Relaxed structures: In0.1875Al0.0625Ga0.75As/In0.375Ga0.625As0.375P0.625 on GaAs(001)

Each layer is strained to the substrate's lattice, and an alloy is one quasirandom cell.

A superlattice of the two layers (AlAs34Ga33In14P14), relaxed in r2SCAN:
96
Lattice="7.9917 0 0 0 7.9917 0 0 0 34.5747" pbc="T T T"
In 0.027 0.061 0.697
Ga 0.012 3.922 0.672
Ga 3.986 3.891 0.733
Ga 3.968 0.11 0.754
As 5.999 3.863 2.08
As 5.913 0.132 2.187
As 2.001 3.951 2.156
As 2.077 0.028 2.286
Ga 2.043 5.95 3.608
In 5.967 5.961 3.589
Ga 2.018 2.03 3.672
Ga 5.968 2.034 3.667
As 7.987 2.092 5.033
As 3.995 2.014 5.127
As 0.097 5.892 5.058
As 3.918 5.987 5.17
In 0.013 0.003 6.554
Ga 3.982 0.012 6.567
Al 0.016 3.989 6.551
Ga 3.986 3.991 6.56
As 2.011 3.985 7.978
As 5.985 3.999 7.96
As 2.088 0.005 8.088
As 5.905 7.988 8.069
Ga 2.035 2.03 9.429
Ga 5.958 2.032 9.433
Ga 2.036 5.957 9.431
Ga 5.959 5.958 9.434
As 0.015 2.086 10.777
As 0.005 5.904 10.787
As 3.981 2.013 10.89
As 3.995 5.98 10.898
In 0.024 0.004 12.304
Ga 3.979 0.006 12.305
Ga 0.033 3.989 12.289
Ga 3.982 3.993 12.309
As 5.996 3.935 13.657
As 5.9 0.077 13.768
As 2.018 4.016 13.764
As 2.096 7.972 13.856
Ga 2.038 2.021 15.191
Ga 5.954 2.042 15.17
Ga 2.046 5.972 15.272
In 5.971 5.965 15.258
As 7.985 2.066 16.515
As 4.003 2.023 16.649
As 0.1 5.924 16.726
As 3.921 5.998 16.838
Ga 0.019 3.917 18.082
Ga 3.983 3.944 18.15
Ga 4.015 0.079 18.16
In 7.974 0.079 18.175
As 1.981 3.865 19.536
As 6.014 3.897 19.498
P 5.886 0.125 19.595
As 2.105 0.131 19.656
Ga 5.965 1.994 21.04
In 5.991 6.022 20.992
Ga 2.02 2.039 21.14
In 1.99 5.957 21.055
P 7.965 1.987 22.369
P 4.021 2.094 22.459
P 7.966 6.019 22.526
As 4.014 5.899 22.637
In 7.984 0.044 24.01
In 3.998 0.087 24.022
Ga 4.052 3.903 23.984
In 7.936 3.965 23.958
As 2.1 3.965 25.436
P 5.886 3.963 25.45
P 1.998 0.022 25.552
P 5.989 0.018 25.556
Ga 5.96 2.02 26.819
Ga 2.075 6.01 26.825
Ga 5.913 5.962 26.784
Ga 2.023 1.978 26.863
P 7.974 2.085 28.075
As 7.975 5.896 28.121
P 4.008 1.981 28.186
P 4.012 6.015 28.228
Ga 7.984 3.911 29.531
Ga 4 3.969 29.488
Ga 4.048 0.037 29.577
In 7.934 0.066 29.571
As 2.016 3.899 30.901
As 5.971 3.896 30.922
As 2.085 0.088 31.017
P 5.897 0.103 31.051
In 5.99 5.996 32.445
Ga 2.035 2.031 32.462
Ga 5.945 1.996 32.465
In 1.991 5.952 32.471
P 0.009 2.082 33.733
P 3.974 2.007 33.862
P 7.981 5.893 33.969
As 3.998 5.998 34.084
